Relaxed surfaces of SrPdO3 (Cmcm)

Miller indices refer to the conventional cell with roughly a = 3.2 Å, b = 10.2 Å, c = 7.5 Å. A slab's termination, or an adsorbate's site, needn't be the most stable one. Unless it was free, the lattice is the bulk crystal's, which may come from another functional.

A (130) slab (30 O, 10 Pd and 10 Sr atoms), relaxed in r2SCAN+rVV10:
50
Lattice="6.9415 0 0 0 7.5644 0 0 0 25.7979" pbc="T T F"
Sr 1.88 1.891 7.706
O 4.369 1.891 7.791
O 6.731 0.314 8.076
O 6.731 3.468 8.076
Pd 4.817 0.043 8.396
Pd 4.817 3.739 8.396
O 2.787 4.05 8.606
Sr 0.916 5.673 8.597
O 5.383 5.673 8.625
O 2.787 7.297 8.606
Sr 6.671 1.891 10.028
O 2.154 1.891 10.104
O 4.604 0.324 10.329
O 4.604 3.458 10.329
Pd 2.62 3.784 10.61
Pd 2.62 7.563 10.61
O 0.665 4.12 10.887
O 0.665 7.227 10.887
O 3.18 5.673 11.024
Sr 5.655 5.673 11.102
Sr 4.475 1.891 12.37
O 6.913 1.891 12.449
O 2.473 0.328 12.642
O 2.473 3.455 12.642
Pd 0.483 0 12.899
Pd 0.483 3.782 12.899
O 5.435 4.11 13.156
O 5.435 7.237 13.156
O 0.995 5.673 13.349
Sr 3.433 5.673 13.428
Sr 2.253 1.891 14.696
O 4.728 1.891 14.774
O 0.302 0.338 14.911
O 0.302 3.444 14.911
Pd 5.288 0.001 15.188
Pd 5.288 3.781 15.188
O 3.304 4.106 15.469
O 3.304 7.24 15.469
O 5.754 5.673 15.694
Sr 1.237 5.673 15.77
O 5.121 0.268 17.192
Sr 0.051 1.891 17.201
O 2.526 1.891 17.173
O 5.121 3.515 17.192
Pd 3.091 3.825 17.402
Pd 3.091 7.522 17.402
O 1.177 4.096 17.722
O 1.177 7.25 17.722
O 3.539 5.673 18.007
Sr 6.028 5.673 18.092

A (134) slab (48 O, 16 Pd and 16 Sr atoms), relaxed in r2SCAN+rVV10:
80
Lattice="6.9415 0 0 1.6695 11.936 0 0 0 27.9691" pbc="T T F"
O 0.758 3.35 7.639
O 2.421 0.417 7.89
Sr 3.231 2.982 7.86
O 5.088 4.285 8.824
Sr 0.499 1.487 8.972
Pd 7.174 4.662 8.979
O 2.142 5.08 9.017
O 5.072 1.513 9.12
Pd 3.946 10.917 9.053
O 2.021 10.59 9.217
Sr 4.226 6.488 9.761
O 3.926 9.024 9.888
O 6.645 6.346 9.966
O 2.808 2.555 10.286
Pd 4.81 3.005 10.38
O 6.819 3.386 10.434
Pd 2.009 9.005 10.43
O 4.824 11.57 10.629
Sr 7.21 11.586 10.688
O 7.005 8.951 10.785
Sr 1.95 4.702 11.429
O 1.976 7.247 11.376
O 4.364 4.661 11.465
O 0.631 0.769 11.668
Pd 2.624 1.211 11.782
Pd 6.922 7.177 11.755
O 4.613 1.639 11.905
O 2.672 9.841 12.08
O 4.927 7.151 12.183
Sr 5.101 9.661 12.152
O 6.78 5.423 12.796
O 2.155 2.768 12.929
Sr 6.674 2.882 12.905
Pd 4.785 5.421 13.243
O 7.087 10.927 13.189
Pd 2.13 11.387 13.241
O 4.123 11.8 13.312
O 7.42 8.038 13.549
Sr 2.94 7.921 13.623
O 2.795 5.381 13.715
Sr 4.485 1.104 14.346
O 4.63 3.644 14.254
O 6.947 0.987 14.42
Pd 2.639 3.605 14.726
O 4.971 9.161 14.657
Pd 6.965 9.575 14.728
O 2.007 10.034 14.78
O 5.27 6.258 15.04
Sr 7.692 6.144 15.065
O 0.644 3.602 15.174
O 2.498 1.875 15.786
Sr 3.994 11.301 15.817
O 6.422 11.12 15.889
O 2.812 7.386 16.064
Pd 0.503 1.848 16.214
Pd 4.801 7.814 16.187
O 6.794 8.256 16.301
Sr 5.475 4.323 16.54
O 3.061 4.364 16.504
O 5.449 1.778 16.593
O 0.42 0.074 17.184
Sr 1.884 9.375 17.281
O 4.27 9.391 17.34
Pd 5.416 0.02 17.539
O 7.547 5.639 17.535
Pd 2.615 6.021 17.59
O 4.617 6.47 17.683
O 0.78 2.679 18.003
O 3.499 0.001 18.081
Sr 3.199 2.537 18.208
O 2.353 7.512 18.849
O 7.073 10.371 18.752
Pd 5.148 10.044 18.916
O 5.283 3.946 18.952
Pd 7.193 4.363 18.99
Sr 6.926 7.539 18.998
O 2.336 4.74 19.145
Sr 4.194 6.043 20.11
O 5.003 8.609 20.079
O 6.667 5.676 20.33

A (012) slab (72 O, 24 Pd and 24 Sr atoms), relaxed in r2SCAN+rVV10:
120
Lattice="6.3126 0 0 0 21.6688 0 0 0 26.0384" pbc="T T F"
O 0 1.017 7.852
O 3.156 0.974 7.897
Sr 6.312 5.693 7.912
Sr 1.582 16.354 7.943
O 3.181 11.659 8.418
O 6.29 11.661 8.414
O 0.083 18.172 8.525
O 3.072 18.182 8.529
Pd 1.584 1.985 8.647
Pd 4.729 1.983 8.649
Pd 4.736 12.944 8.639
O 0.053 14.206 8.611
O 3.106 14.206 8.612
O 0 7.978 8.733
Pd 1.579 12.897 8.659
O 3.157 8.09 8.779
O 0 3.223 9.135
O 3.156 3.106 9.247
Sr 1.571 9.771 9.327
Sr 4.742 9.78 9.335
Sr 0.002 20.615 9.337
Sr 3.152 20.62 9.401
O 1.552 5.862 9.661
O 4.76 5.862 9.662
O 1.556 0.652 10.109
O 4.755 0.652 10.119
O 4.734 16.506 10.244
Pd 3.156 6.921 10.345
O 1.579 16.486 10.29
Pd 0 6.927 10.436
Pd 3.169 17.773 10.425
Pd 6.3 17.772 10.424
O 1.577 13.029 10.614
O 4.736 13.024 10.602
O 1.574 19.071 10.604
O 4.738 19.06 10.561
O 1.598 8 11.097
O 4.715 7.998 11.1
Sr 1.584 3.868 11.209
Sr 4.728 3.867 11.208
Sr 3.169 14.781 11.245
Sr 6.3 14.78 11.249
O 0.002 10.593 11.273
O 3.154 10.598 11.269
O 3.155 5.573 11.922
O 0.001 5.576 11.952
Pd 1.581 11.635 12.048
Pd 4.733 11.635 12.045
O 3.157 21.161 11.993
O 6.312 21.161 11.991
Pd 1.577 0.78 12.108
Pd 4.735 0.782 12.123
O 0.001 2.085 12.201
O 3.154 2.082 12.211
O 3.169 17.656 12.471
O 6.299 17.656 12.47
O 3.158 12.695 12.819
O 6.311 12.69 12.827
Sr 0.001 8.618 12.976
Sr 3.156 8.589 12.968
Sr 1.577 19.399 13.062
Sr 4.735 19.429 13.07
O 1.579 15.328 13.212
O 4.733 15.323 13.22
O 1.592 10.362 13.568
O 4.722 10.362 13.568
O 1.577 4.264 13.837
O 4.736 4.267 13.828
Pd 0.002 5.569 13.93
Pd 3.155 5.567 13.915
O 1.579 6.857 14.047
O 4.734 6.857 14.046
Pd 3.158 16.383 13.993
Pd 6.31 16.382 13.99
O 1.577 0.773 14.086
O 4.736 0.776 14.116
Sr 3.162 2.482 14.83
Sr 6.307 2.481 14.83
Sr 1.59 13.238 14.789
Sr 4.722 13.237 14.793
O 1.576 17.425 14.765
O 4.736 17.42 14.77
O 3.176 20.02 14.939
O 6.293 20.018 14.942
O 0.004 8.947 15.435
O 0.001 14.989 15.425
O 3.155 14.994 15.436
O 3.153 8.958 15.477
Pd 1.59 10.246 15.614
Pd 4.722 10.245 15.613
Pd 1.578 21.091 15.603
O -0.001 11.531 15.749
Pd 4.734 21.097 15.694
O 3.157 11.512 15.794
O 0.023 5.697 15.93
O 3.136 5.697 15.919
O 0.026 0.487 16.377
O 3.131 0.487 16.376
Sr 4.738 7.398 16.637
Sr 1.576 7.403 16.702
Sr 0.007 18.247 16.712
Sr 3.149 18.238 16.703
O 4.734 3.243 16.791
O 1.578 3.126 16.903
O 4.734 19.928 17.26
O 1.578 20.04 17.306
Pd 3.162 4.366 17.389
Pd 6.306 4.364 17.392
O 1.525 13.812 17.428
O 4.785 13.812 17.426
Pd 3.155 15.074 17.399
Pd 6.311 15.121 17.379
O 1.495 9.845 17.513
O 4.819 9.836 17.51
O 1.6 16.357 17.625
O 4.71 16.359 17.62
Sr 1.579 0.656 18.127
O 4.735 5.375 18.141
Sr 6.309 11.663 18.096
O 1.578 5.332 18.186

A (011) slab (24 O, 8 Pd and 8 Sr atoms), relaxed in r2SCAN+rVV10:
40
Lattice="3.1563 0 0 0 12.661 0 0 0 26.7074" pbc="T T F"
O 0 9.728 7.701
O 1.578 7.325 7.878
O 0 0.624 8.256
Sr 1.578 11.228 8.662
Pd 1.578 1.767 8.787
Pd 0 8.172 8.809
Sr 1.578 5.092 8.902
O 0 3.076 9.063
O 1.578 8.998 9.832
O 0 6.457 9.99
O 1.578 1.28 10.749
O 0 11.446 10.758
O 1.578 4.663 11.383
Sr 0 9.037 11.781
Pd 1.578 12.227 11.786
Sr 0 2.749 11.866
Pd 0 5.862 11.895
O 1.578 7.062 12.368
O 0 0.369 12.823
O 1.578 10.545 12.883
O 0 5.29 13.824
O 1.578 2.804 13.884
O 0 8.773 14.339
Sr 1.578 0.425 14.841
Pd 1.578 9.972 14.812
Pd 0 3.608 14.921
Sr 1.578 6.797 14.927
O 0 11.172 15.325
O 1.578 4.388 15.949
O 0 1.894 15.958
O 1.578 9.377 16.717
O 0 6.836 16.875
O 1.578 0.097 17.645
Sr 0 10.742 17.805
Pd 0 1.406 17.92
Pd 1.578 7.662 17.898
Sr 0 4.606 18.045
O 1.578 2.55 18.452
O 0 8.509 18.83
O 1.578 6.106 19.006

A (152) slab (42 O, 14 Pd and 14 Sr atoms), relaxed in r2SCAN+rVV10:
70
Lattice="9.2456 0 0 4.1342 8.4228 0 0 0 25.5289" pbc="T T F"
Sr 4.159 6.597 7.714
O 8.424 5.721 7.784
O 11.026 7.246 7.825
O 4.912 2.83 8.125
O 6.459 8.29 8.059
Pd 3.709 1.229 8.26
O 2.942 4.725 8.319
Pd 10.267 5.354 8.263
Sr 7.214 3.692 8.368
O 9.646 3.507 8.555
Sr 0.659 1.16 9.277
O 4.838 0.095 9.377
O 7.445 1.524 9.361
O 5.404 5.476 9.512
Pd 4.185 3.88 9.648
Pd 10.894 8.105 9.636
O 2.972 2.279 9.749
O 12.812 7.516 9.829
Sr 7.575 6.616 9.851
O 10.146 6.228 10.001
Sr 10.468 3.802 10.873
O 7.939 4.25 10.881
O 5.341 2.849 10.956
O 5.943 8.217 11.134
Pd 7.266 2.356 11.226
Pd 4.732 6.571 11.172
O 3.483 4.972 11.252
O 6.586 0.465 11.546
O 9.196 1.833 11.487
Sr 4.064 0.852 11.63
Sr 11.023 6.486 12.402
O 8.5 6.915 12.419
O 5.885 5.557 12.47
Pd 1.115 0.828 12.764
O 2.333 2.461 12.758
Pd 7.805 5.04 12.764
O 4.031 7.619 12.771
O 7.11 3.165 13.109
Sr 4.587 3.594 13.127
O 9.725 4.523 13.059
Sr 7.412 0.805 13.899
O 4.89 1.192 13.983
O 6.415 8.247 14.042
O 2.882 5.107 14.277
Pd 8.344 7.723 14.303
O 9.668 1.862 14.394
Pd 10.879 3.509 14.357
O 7.671 5.83 14.647
O 10.27 7.231 14.573
Sr 5.142 6.278 14.656
O 5.464 3.852 15.528
O 2.799 2.564 15.7
Sr 8.035 3.463 15.678
O 12.639 7.801 15.78
Pd 4.716 1.975 15.893
Pd 11.426 6.199 15.881
O 10.206 4.604 16.017
O 4.031 0.133 16.168
O 6.638 1.561 16.152
Sr 1.572 0.497 16.252
O 5.964 6.573 16.974
O 3.423 5.355 17.21
Sr 8.397 6.387 17.161
Pd 7.767 0.428 17.269
Pd 5.343 4.726 17.266
O 10.699 7.25 17.404
O 9.152 1.789 17.47
O 4.584 2.834 17.704
O 7.186 4.358 17.744
Sr 2.206 3.483 17.815

A (101) slab (48 O, 16 Pd and 16 Sr atoms), relaxed in r2SCAN+rVV10:
80
Lattice="8.1965 0 0 0 10.1528 0 0 0 27.0516" pbc="T T F"
Sr 5.772 4.195 7.83
O 3.886 5.728 7.813
O 5.694 1.509 8.042
O 5.746 9.08 7.974
O 1.273 5.151 8.246
Pd 4.228 0.174 8.426
Sr 1.016 2.676 8.443
O 2.714 9.021 8.932
O 6.646 6.131 9.12
Pd 2.912 4.976 9.228
Pd 6.545 0.161 9.282
O 2.926 1.377 9.281
Sr 0.578 7.279 9.347
O 7.309 3.586 9.527
O 0.346 0.592 9.58
Sr 4.726 7.476 9.555
O 4.697 4.323 9.923
O 1.949 3.71 10.546
Pd 2.174 10.118 10.552
Pd 6.448 4.936 10.687
O 2.533 6.215 10.704
O 6.622 8.871 10.735
O 6.086 1.284 10.795
O 4.009 9.468 11.203
Sr 4.028 2.459 11.255
O 0.003 5.689 11.257
Sr 8.151 2.388 11.458
O 5.456 6.215 11.947
O 1.365 8.795 11.859
Pd 1.675 4.981 12.084
Pd 5.731 10.08 12.14
O 1.94 1.15 12.209
O 6.092 3.684 12.289
Sr 7.541 7.553 12.648
Sr 3.429 7.549 12.71
O 3.418 4.283 12.819
O 7.466 0.549 12.921
O 4.83 1.188 13.444
O 0.815 3.712 13.397
Pd 5.161 4.953 13.538
Pd 1.056 10.029 13.513
O 1.388 6.265 13.607
O 5.402 8.789 13.654
O 6.948 5.625 14.131
O 2.8 9.359 14.232
Sr 2.788 2.473 14.341
Sr 6.873 2.476 14.404
O 4.277 6.227 14.842
O 0.126 8.761 14.763
Pd 0.486 5.003 14.912
Pd 4.542 10.058 14.968
O 0.762 1.139 15.105
O 4.852 3.719 15.192
Sr 6.263 7.465 15.594
O 6.215 0.612 15.795
O 2.208 4.392 15.848
Sr 2.189 7.536 15.797
O 3.685 1.139 16.347
O 7.792 3.794 16.316
O 0.131 6.361 16.256
Pd 7.966 10.012 16.364
Pd 4.043 5.042 16.5
O 4.269 8.786 16.506
O 1.521 9.399 17.129
Sr 1.492 2.4 17.496
O 5.872 5.668 17.472
O 7.105 8.662 17.525
Sr 5.64 2.203 17.704
Pd 7.869 5.237 17.769
O 3.292 6.453 17.771
Pd 3.305 10.053 17.824
O 7.768 1.055 17.931
O 3.503 3.944 18.12
Pd 1.989 5.25 18.626
Sr 5.202 7.752 18.608
O 4.945 0.074 18.805
O 0.524 6.586 19.01
O 0.472 4.003 19.078
O 2.331 0.651 19.239
Sr 0.445 9.271 19.222

A (153) slab (48 O, 16 Pd and 16 Sr atoms), relaxed in r2SCAN+rVV10 with the first 30 atoms held:
80
Lattice="9.2456 0 0 1.4404 9.2714 0 0 0 26.601" pbc="T T F"
Sr 5.269 3.169 11.246
Pd 2.594 0.847 11.251
Sr 1.358 7.797 11.257
O 3.881 8.112 11.601
O 4.52 0.926 11.831
O 6.981 4.944 11.942
Pd 7.667 6.868 11.958
O 8.353 8.791 11.975
O 9.374 3.538 12.085
O 2.207 5.623 12.316
Sr 8.624 1.295 12.671
Pd 2.055 3.617 12.665
Sr 4.731 5.939 12.66
O 1.902 1.611 13.015
O 3.981 3.696 13.245
Pd 5.688 0.366 13.372
O 6.374 2.29 13.389
O 6.442 7.714 13.356
O 8.836 6.308 13.499
O 1.668 8.393 13.73
Sr 8.086 4.065 14.085
Pd 1.516 6.387 14.079
Sr 4.192 8.709 14.074
O 1.364 4.381 14.429
O 3.442 6.466 14.659
O 4.463 1.213 14.77
Pd 5.149 3.136 14.786
O 5.835 5.06 14.803
O 8.297 9.078 14.913
O 8.935 1.892 15.144
O 10.048 6.351 7.629
O 0.702 0.688 7.787
O 3.296 4.359 7.785
Pd 1.571 8.034 7.882
O 5.253 6.53 8.12
Sr 2.642 2.089 8.248
Sr 7.744 6.527 8.354
Pd 5.036 4.531 8.571
O 4.938 2.579 8.87
O 6.994 4.438 9.003
O 9.375 8.873 8.967
Pd 8.823 1.437 9.208
O 9.474 3.267 9.182
O 2.725 7.285 9.284
O 3.315 0.077 9.495
Sr 1.881 5.026 9.613
Sr 5.774 0.423 9.822
Pd 4.614 7.381 9.821
O 4.384 5.378 10.204
O 6.559 7.385 10.353
Pd 8.217 4.098 10.55
O 8.893 6.03 10.539
O 7.525 2.195 10.587
O 0.673 0.714 10.676
O 2.722 2.846 10.881
Sr 7.558 6.839 15.468
Pd 10.208 9.163 15.494
Sr 2.235 2.222 15.6
O 10.071 7.158 15.851
O 1.399 0.035 16.132
O 3.916 4 16.241
Pd 4.609 5.914 16.217
O 5.348 7.775 16.166
O 6.291 2.609 16.362
O 8.419 4.666 16.514
Sr 5.677 0.313 16.927
Pd 8.285 2.677 16.916
Sr 1.64 5.024 16.948
O 8.138 0.694 17.272
O 0.869 2.785 17.498
Pd 4.119 8.667 17.502
O 3.339 6.791 17.561
O 3.546 1.099 17.774
O 5.812 5.533 17.782
O 7.944 7.439 17.864
Pd 7.802 5.492 18.168
Sr 5.121 3.365 18.285
Sr 10.257 7.884 18.337
O 7.562 3.498 18.602
O 9.602 5.658 18.882

A (133) slab (42 O, 14 Pd and 14 Sr atoms), relaxed in r2SCAN+rVV10 with the first 25 atoms held:
70
Lattice="6.9415 0 0 -0.4833 10.2553 0 0 0 27.4751" pbc="T T F"
O 4.948 8.408 11.624
O 0.642 2.02 12.035
Pd 2.636 2.462 12.035
O 4.63 2.905 12.035
O -0.159 6.772 12.446
O 0.505 9.447 12.808
Sr 6.639 4.251 12.882
Pd 4.789 6.811 12.886
Sr 2.938 9.371 12.89
O 2.131 4.175 12.965
O 2.795 6.85 13.327
O 5.431 0.462 13.738
Pd 0.483 0.904 13.738
O 2.477 1.346 13.738
O 4.63 5.213 14.148
O 5.293 7.888 14.51
Sr 4.486 2.692 14.585
Pd 2.636 5.252 14.589
Sr 0.786 7.812 14.593
O -0.021 2.616 14.667
O 0.642 5.291 15.029
O 2.795 9.158 15.44
Pd 4.789 9.601 15.44
O -0.159 10.043 15.44
O 2.477 3.655 15.851
O 0.701 3.922 7.708
Sr 3.087 3.954 7.745
O 2.62 1.219 8.173
Pd 4.537 0.959 8.346
O 3.5 9.387 8.361
O 5.071 5.088 8.628
O 2.089 5.924 8.724
Pd 0.183 5.483 8.759
O 5.347 2.436 9.247
Sr 4.199 7.314 9.333
Sr 0.839 2.272 9.456
O -0.335 7.29 9.501
Pd 1.92 9.864 9.467
O -0.017 10.024 10.006
O 2.846 3.572 10.301
Pd 4.824 4.03 10.342
O -0.119 4.429 10.38
O 1.942 8.327 10.729
O 3.165 0.765 11.003
O 4.346 5.759 11.236
Sr 1.923 5.851 11.194
Pd -0.03 8.356 11.174
Sr 5.608 0.709 11.295
O 3.068 6.26 16.234
O 4.779 1.051 16.316
Pd 0.474 3.691 16.318
Sr 5.5 6.193 16.293
Sr 2.367 1.148 16.414
O 5.435 3.695 16.729
O 0.627 7.656 17.098
Pd 2.633 8.029 17.11
O 4.633 8.485 17.111
O 0.382 2.09 17.539
Pd 5.344 1.989 17.908
O 0.803 4.822 17.932
Sr 3.234 4.701 18.179
O 2.339 9.632 18.171
Sr -0.058 9.809 18.177
O 3.522 2.316 18.295
O 5.32 6.204 18.74
Pd 0.285 6.607 18.712
O 2.359 6.983 18.834
O 5.491 0.597 19.18
Sr 4.194 8.484 19.599
O -0.217 8.107 19.81

A (131) slab (60 O, 20 Pd and 20 Sr atoms), relaxed in r2SCAN+rVV10:
100
Lattice="8.1965 0 0 -3.6463 13.3957 0 0 0 26.4387" pbc="T T F"
O 2.932 3.442 8.118
O 0.923 10.205 8.109
Pd 4.261 2.078 8.386
O 3.581 7.601 8.598
O 8.109 0.101 8.727
O 5.529 0.67 8.67
Sr -0.034 5.389 8.697
Sr 4.28 5.356 8.655
O 6.159 6.811 8.719
Sr 2.539 11.771 8.716
Sr -1.714 11.909 8.672
O 0.475 2.985 8.844
Pd 7.171 1.78 8.948
O 5.945 3.519 8.894
O -1.315 9.539 8.896
Pd 5.227 8.533 8.983
O 4.397 10.382 9.061
O 2.672 1.076 9.33
O 0.658 7.68 9.683
Pd 0.411 9.598 9.828
Pd 2.156 3.007 9.876
O 1.871 4.954 10.265
O 0.144 11.605 10.266
O 2.226 9.601 10.823
O 6.625 1.97 10.87
O 3.964 2.84 10.888
Sr 2.743 7.199 10.865
O 4.838 8.679 10.902
Sr 0.674 0.439 11.044
Sr 4.658 0.379 11.003
Pd 5.714 3.792 10.993
O -0.707 4.767 10.989
Sr -1.291 7.139 11.084
Pd 4.005 10.528 11.054
O -2.415 11.478 11.052
O 4.804 5.599 11.165
O 3.117 12.333 11.228
O 1.301 2.794 11.737
O -0.472 9.487 11.753
Pd 0.998 4.782 12.094
Pd -0.728 11.458 12.101
O 2.644 0.051 12.519
O 0.728 6.746 12.515
O 5.437 3.89 13.003
O 2.743 4.713 13.092
Sr 1.577 9.054 13.129
O 3.667 10.59 13.077
O 1.038 11.427 13.08
Sr 7.529 2.346 13.244
Sr 3.395 2.358 13.194
Pd 4.489 5.695 13.191
Pd 2.788 12.404 13.248
Sr 5.701 9.045 13.309
O 4.534 13.386 13.346
O 5.486 0.813 13.436
O 6.239 6.672 13.359
O 3.61 7.509 13.362
O 0.083 4.652 13.92
O -1.647 11.354 13.923
Pd -0.191 6.642 14.338
Pd -1.917 13.317 14.344
O 1.427 1.91 14.702
O -0.447 8.612 14.686
O 4.16 5.766 15.211
O 2.473 12.5 15.274
Pd 5.21 0.911 15.446
Sr 2.053 4.265 15.395
Sr 6.266 4.325 15.436
O 1.496 6.621 15.387
Pd 3.273 7.571 15.385
Sr 0.372 10.96 15.355
O -0.212 13.333 15.45
O 2.439 9.42 15.537
O 6.96 1.864 15.551
O 4.298 2.734 15.569
O 5.052 8.498 15.615
Sr 4.534 10.9 15.573
O -1.063 6.495 16.172
O -2.79 13.145 16.174
Pd 0.572 1.696 16.562
Pd -1.331 8.502 16.61
O -1.577 10.419 16.756
O 0.055 3.628 17.109
O 2.88 7.717 17.378
O 4.979 1.184 17.544
Pd 3.752 2.924 17.49
O 0.396 8.56 17.542
Pd 2.05 9.566 17.456
O 2.252 1.719 17.595
O 2.814 4.602 17.712
Sr 4.739 6.328 17.723
O 1.118 11.288 17.72
Sr -0.885 12.71 17.741
O 5.394 4.034 17.769
Sr 0.795 6.19 17.766
O 3.696 10.498 17.84
Sr 2.997 12.743 17.784
Pd 6.663 2.626 18.053
O -0.205 1.262 18.321
O -1.842 7.894 18.329

A (010) slab (36 O, 12 Pd and 12 Sr atoms), relaxed in r2SCAN+rVV10:
60
Lattice="6.3126 0 0 0 7.5644 0 0 0 30.6452" pbc="T T F"
Sr 1.741 5.673 8.032
Sr 6.224 1.891 8.18
O 1.551 0.296 8.96
O 4.744 0.298 9.001
O 1.551 3.486 8.96
O 4.744 3.485 9.001
O 0.006 5.673 9.547
O 3.279 5.673 9.614
Pd 3.178 0.019 10.231
Pd 3.178 3.763 10.231
Pd 6.297 3.84 10.263
Pd 6.297 7.507 10.263
O 3.154 1.891 10.934
O 6.308 1.891 10.885
O 1.59 4.117 11.503
O 4.725 4.102 11.507
O 1.59 7.23 11.503
O 4.725 7.245 11.507
Sr 1.571 1.891 12.767
Sr 4.739 1.891 12.788
Sr 0.006 5.673 12.808
Sr 3.155 5.673 12.763
O 0 0.326 14.068
O 3.156 0.33 14.068
O 0 3.456 14.068
O 3.156 3.452 14.068
O 1.586 5.673 14.636
O 4.728 5.673 14.635
Pd 1.578 0 15.323
Pd 4.734 0 15.323
Pd 1.578 3.782 15.323
Pd 4.734 3.782 15.323
O 1.57 1.891 16.009
O 4.741 1.891 16.01
O 0 4.112 16.578
O 3.156 4.108 16.577
O 0 7.235 16.578
O 3.156 7.239 16.577
Sr 3.15 1.891 17.837
Sr 0.002 1.891 17.882
Sr 1.585 5.673 17.878
Sr 4.73 5.673 17.857
O 1.566 0.334 19.142
O 4.744 0.32 19.138
O 1.566 3.448 19.142
O 4.744 3.462 19.138
O 0.002 5.673 19.712
O 3.161 5.673 19.761
Pd 3.172 0.057 20.382
Pd 3.172 3.725 20.382
Pd 6.291 3.801 20.414
Pd 6.291 7.545 20.414
O 6.19 1.891 21.032
O 3.151 1.891 21.099
O 4.725 4.08 21.644
O 4.725 7.267 21.644
O 1.605 4.078 21.686
O 1.605 7.268 21.686
Sr 3.245 5.673 22.465
Sr 1.415 1.891 22.613

A (113) slab (36 O, 12 Pd and 12 Sr atoms), relaxed in r2SCAN+rVV10 with the first 22 atoms held:
60
Lattice="5.3161 0 0 -2.5051 11.7889 0 0 0 26.8667" pbc="T T F"
O 2.713 1.462 11.431
O 1.596 10.649 11.568
Pd 0 7.281 11.92
O 3.72 3.913 12.272
O -0.208 1.31 12.409
Pd 3.442 0.23 12.887
Sr 1.479 3.179 12.885
O 0.729 5.63 12.876
O 3.65 6.62 12.898
Sr 2.9 9.07 12.888
O -0.729 10.94 13.365
O 0.659 8.337 13.502
Pd -0.937 4.969 13.854
O 2.783 1.601 14.206
O 1.666 10.787 14.343
Sr 0.542 0.868 14.819
O -0.208 3.318 14.81
O 2.713 4.308 14.832
Sr 1.963 6.758 14.822
Pd 0 9.707 14.821
O -1.666 8.628 15.299
O -0.278 6.025 15.436
O 0.421 4.191 7.492
O 0.715 8.034 8.449
Sr 1.802 2.644 8.596
O 1.257 6.745 8.556
Sr 3.515 8.257 8.791
Pd -0.136 5.22 8.911
O 2.378 10.304 9.015
O -0.149 10.697 8.979
Pd 3.793 0.212 9.205
O -0.074 1.426 9.52
O 3.749 3.853 9.508
Pd 0.907 9.406 10.052
O -0.77 6.458 10.25
O 0.846 3.593 10.606
Pd 4.476 2.63 10.947
Sr 2.424 5.522 10.911
Sr -1.466 11.471 10.907
O 1.736 7.879 11.049
O -0.777 8.888 11.005
Pd 3.456 2.629 15.784
O -0.607 11.126 16.073
O 0.679 8.49 16.358
O 4.293 1.028 16.732
Sr 0.945 4.423 16.733
O 1.809 1.979 16.773
Pd -1.01 7.384 16.757
Sr 2.651 10.259 16.954
O 2.638 6.378 17.251
O 4.12 3.521 17.499
Pd 2.632 0.232 17.636
O -0.308 6.14 18.166
O -1.555 8.563 18.246
Pd 3.311 5.005 18.45
O 1.059 10.749 18.698
O -1.438 11.632 18.655
Sr 0.235 1.958 18.76
Sr 0.78 8.343 18.861
O 1.833 4.03 19.099

A (113) slab (36 O, 12 Pd and 12 Sr atoms), relaxed in r2SCAN+rVV10 with the first 22 atoms held:
60
Lattice="5.3161 0 0 -2.5051 11.7889 0 0 0 26.8667" pbc="T T F"
O 2.713 1.462 11.431
O 1.596 10.649 11.568
Pd 0 7.281 11.92
O 3.72 3.913 12.272
O -0.208 1.31 12.409
Pd 3.442 0.23 12.887
Sr 1.479 3.179 12.885
O 0.729 5.63 12.876
O 3.65 6.62 12.898
Sr 2.9 9.07 12.888
O -0.729 10.94 13.365
O 0.659 8.337 13.502
Pd -0.937 4.969 13.854
O 2.783 1.601 14.206
O 1.666 10.787 14.343
Sr 0.542 0.868 14.819
O -0.208 3.318 14.81
O 2.713 4.308 14.832
Sr 1.963 6.758 14.822
Pd 0 9.707 14.821
O -1.666 8.628 15.299
O -0.278 6.025 15.436
O 0.459 4.204 7.496
O 0.73 8.037 8.441
Sr 1.806 2.638 8.594
O 1.269 6.744 8.552
Sr 3.521 8.244 8.786
Pd -0.129 5.215 8.92
O 2.387 10.299 9.019
O -0.14 10.7 8.978
Pd 3.804 0.207 9.204
O -0.069 1.424 9.524
O 3.751 3.847 9.501
Pd 0.91 9.403 10.05
O -0.772 6.456 10.254
O 0.842 3.596 10.601
Pd 4.474 2.629 10.947
Sr 2.426 5.522 10.908
Sr -1.462 11.466 10.911
O 1.735 7.878 11.048
O -0.776 8.887 11.002
Pd 3.46 2.624 15.788
O -0.605 11.127 16.07
O 0.686 8.488 16.345
O 4.293 1.021 16.737
Sr 0.952 4.427 16.733
O 1.816 1.973 16.779
Pd -1.01 7.387 16.758
Sr 2.652 10.258 16.945
O 2.62 6.409 17.265
O 4.134 3.512 17.496
Pd 2.632 0.223 17.637
O -0.308 6.14 18.16
O -1.53 8.57 18.247
Pd 3.317 5 18.449
O -1.446 11.641 18.646
O 1.047 10.719 18.68
Sr 0.247 1.983 18.77
Sr 0.842 8.286 18.834
O 1.826 4.03 19.089

A (131) slab (30 O, 10 Pd and 10 Sr atoms), relaxed in r2SCAN+rVV10 with the first 19 atoms held:
50
Lattice="6.9415 0 0 2.1528 7.9087 0 0 0 25.9061" pbc="T T F"
Pd 0.483 1.597 11.202
O 5.431 1.821 11.583
O 2.477 5.613 12.115
O 0.988 3.268 12.204
Sr 3.422 3.235 12.311
Pd 7.425 5.214 12.306
Sr 4.486 7.193 12.301
O 6.92 7.16 12.408
O 5.431 4.815 12.496
O 0.324 0.698 13.029
Pd 5.272 0.923 13.41
O 3.278 1.148 13.791
O 7.266 4.939 14.323
O 5.777 2.594 14.412
Sr 1.269 2.562 14.519
Pd 5.272 4.54 14.514
Sr 2.334 6.519 14.508
O 4.768 6.486 14.616
O 3.278 4.141 14.704
O 5.488 4.72 7.661
O 6.87 6.945 7.793
O 2.241 0.587 7.938
Sr 6.705 0.592 7.86
Sr 7.884 4.756 7.86
Pd 4.952 6.546 8.004
O 2.899 6.143 8.09
O 4.571 1.944 8.727
Pd 2.685 2.142 9.046
O 7.577 2.471 9.309
Sr 5.57 3.851 9.944
O 4.663 6.276 9.928
O 3.162 3.927 9.97
Pd 2.666 5.871 10.103
Sr 6.717 7.838 10.122
O 2.204 7.838 10.151
O 7.631 5.459 10.271
O 2.447 1.369 10.858
O 5.151 0.033 15.258
Pd 3.186 0.246 15.605
O 1.205 0.447 15.967
O 5.12 4.224 16.514
Pd 3.124 3.79 16.619
O 3.548 1.895 16.698
O 1.2 3.437 16.841
Sr 5.969 1.851 16.873
O 2.482 5.67 16.862
Sr 7.03 5.733 17.09
O 5.192 7.243 17.358
Pd 3.236 7.302 17.594
O 8.406 7.648 18.177
